Relaxed surfaces of TbNi4Si (Cmmm)

Miller indices refer to the conventional cell with roughly a = 5.0 Å, b = 8.1 Å, c = 3.9 Å. A slab's termination, or an adsorbate's site, needn't be the most stable one. Unless it was free, the lattice is the bulk crystal's, which may come from another functional.

A (110) slab (8 Ni, 2 Si and 2 Tb atoms), relaxed in RPBE with the first 6 atoms held:
12
Lattice="3.9849 0 0 0 4.8634 0 0 0 22.6093" pbc="T T F"
Ni 0 0.16 6.613
Si 1.992 1.338 7.162
Ni 1.992 3.848 7.273
Ni 0 2.482 7.616
Tb 0 0 9.308
Ni 1.992 2.432 9.308
Ni 0 2.391 10.86
Si 1.992 3.498 11.468
Ni 1.992 1.091 11.552
Ni 0 4.625 12.207
Tb 0 2.178 13.615
Ni 1.992 4.434 13.593

A (110) slab (8 Ni, 2 Si and 2 Tb atoms), relaxed in RPBE with the first 6 atoms held:
12
Lattice="3.9849 0 0 0 4.8634 0 0 0 22.6093" pbc="T T F"
Tb 0 2.173 6.524
Ni 1.992 4.45 6.518
Ni 0 4.625 7.909
Ni 1.992 1.076 8.621
Si 1.992 3.508 8.621
Ni 0 2.402 9.308
Tb 0 0.006 10.82
Ni 1.992 2.431 10.825
Ni 0 2.487 12.515
Ni 1.992 3.853 12.854
Si 1.992 1.342 12.967
Ni 0 0.164 13.515

A (110) slab with C added as an adsorbate (1 C, 16 Ni, 4 Si and 4 Tb atoms), relaxed in RPBE with the first 12 atoms held:
25
Lattice="3.9849 4.8634 0 -3.9849 4.8634 0 0 0 22.6093" pbc="T T F"
Ni 0 0.16 6.613
Ni 0 5.024 6.613
Si -1.992 6.202 7.162
Si 1.992 6.202 7.162
Ni -1.992 3.848 7.273
Ni 1.992 3.848 7.273
Ni 0 2.482 7.616
Ni 0 7.345 7.616
Tb 0 0 9.308
Ni -1.992 2.432 9.308
Ni 1.992 2.432 9.308
Tb 0 4.863 9.308
Ni 0 2.409 10.862
Ni 0 7.221 10.888
Si -2.014 3.497 11.508
Si 2.014 3.497 11.508
Ni -2.028 5.949 11.521
Ni 2.028 5.949 11.521
Ni 0 4.64 12.086
Ni 0 9.457 12.272
Tb 0 2.057 13.675
Ni -1.807 4.501 13.661
Ni 1.807 4.501 13.661
Tb 0 7.125 13.711
C 0 4.622 14.065

A (110) slab with C added as an adsorbate (1 C, 16 Ni, 4 Si and 4 Tb atoms), relaxed in RPBE with the first 12 atoms held:
25
Lattice="3.9849 4.8634 0 -3.9849 4.8634 0 0 0 22.6093" pbc="T T F"
Tb 0 2.173 6.524
Ni -1.992 4.45 6.518
Ni 1.992 4.45 6.518
Tb 0 7.036 6.524
Ni 0 4.625 7.909
Ni 0 9.489 7.909
Si -1.992 3.508 8.621
Si 1.992 3.508 8.621
Ni -1.992 5.94 8.621
Ni 1.992 5.94 8.621
Ni 0 2.402 9.308
Ni 0 7.266 9.308
Ni -1.976 7.291 10.819
Ni 1.976 7.291 10.819
Tb 0 9.709 10.766
Tb 0 4.867 10.851
Ni 0 2.338 12.42
Ni 0 7.465 12.455
Si -1.981 6.243 12.942
Si 1.981 6.243 12.942
Ni -1.826 3.869 13.033
Ni 1.826 3.869 13.033
Ni 0 0.092 13.441
C 0 3.817 13.438
Ni 0 5.515 13.884

A (110) slab with O added as an adsorbate (16 Ni, 1 O, 4 Si and 4 Tb atoms), relaxed in RPBE with the first 12 atoms held:
25
Lattice="3.9849 4.8634 0 -3.9849 4.8634 0 0 0 22.6093" pbc="T T F"
Ni 0 0.16 6.613
Ni 0 5.024 6.613
Si -1.992 6.202 7.162
Si 1.992 6.202 7.162
Ni -1.992 3.848 7.273
Ni 1.992 3.848 7.273
Ni 0 2.482 7.616
Ni 0 7.345 7.616
Tb 0 0 9.308
Ni -1.992 2.432 9.308
Ni 1.992 2.432 9.308
Tb 0 4.863 9.308
Ni 0.003 2.391 10.899
Ni -0.003 7.255 10.899
Si 1.992 3.535 11.42
Si -1.993 3.477 11.483
Ni -1.993 5.954 11.518
Ni 1.992 5.947 11.566
Ni -0.013 4.659 12.17
Ni 0.013 9.523 12.17
Ni -1.992 4.379 13.551
Ni 1.992 4.424 13.567
Tb 0.111 2.2 13.767
Tb -0.111 7.063 13.767
O 1.992 2.796 14.672

A (110) slab with O added as an adsorbate (16 Ni, 1 O, 4 Si and 4 Tb atoms), relaxed in RPBE with the first 12 atoms held:
25
Lattice="3.9849 4.8634 0 -3.9849 4.8634 0 0 0 22.6093" pbc="T T F"
Ni 0 0.16 6.613
Ni 0 5.024 6.613
Si -1.992 6.202 7.162
Si 1.992 6.202 7.162
Ni -1.992 3.848 7.273
Ni 1.992 3.848 7.273
Ni 0 2.482 7.616
Ni 0 7.345 7.616
Tb 0 0 9.308
Ni -1.992 2.432 9.308
Ni 1.992 2.432 9.308
Tb 0 4.863 9.308
Ni -0.004 2.393 10.883
Ni 0.004 7.256 10.883
Ni -1.992 5.918 11.433
Si 1.992 3.489 11.473
Ni 1.993 5.949 11.479
Si -1.992 3.475 11.604
Ni 0.015 4.641 12.159
Ni -0.015 9.504 12.159
Ni 1.992 4.65 13.537
Ni -1.992 4.624 13.618
Tb 0.143 2.144 13.754
Tb -0.143 7.007 13.754
O -1.992 6.312 14.644
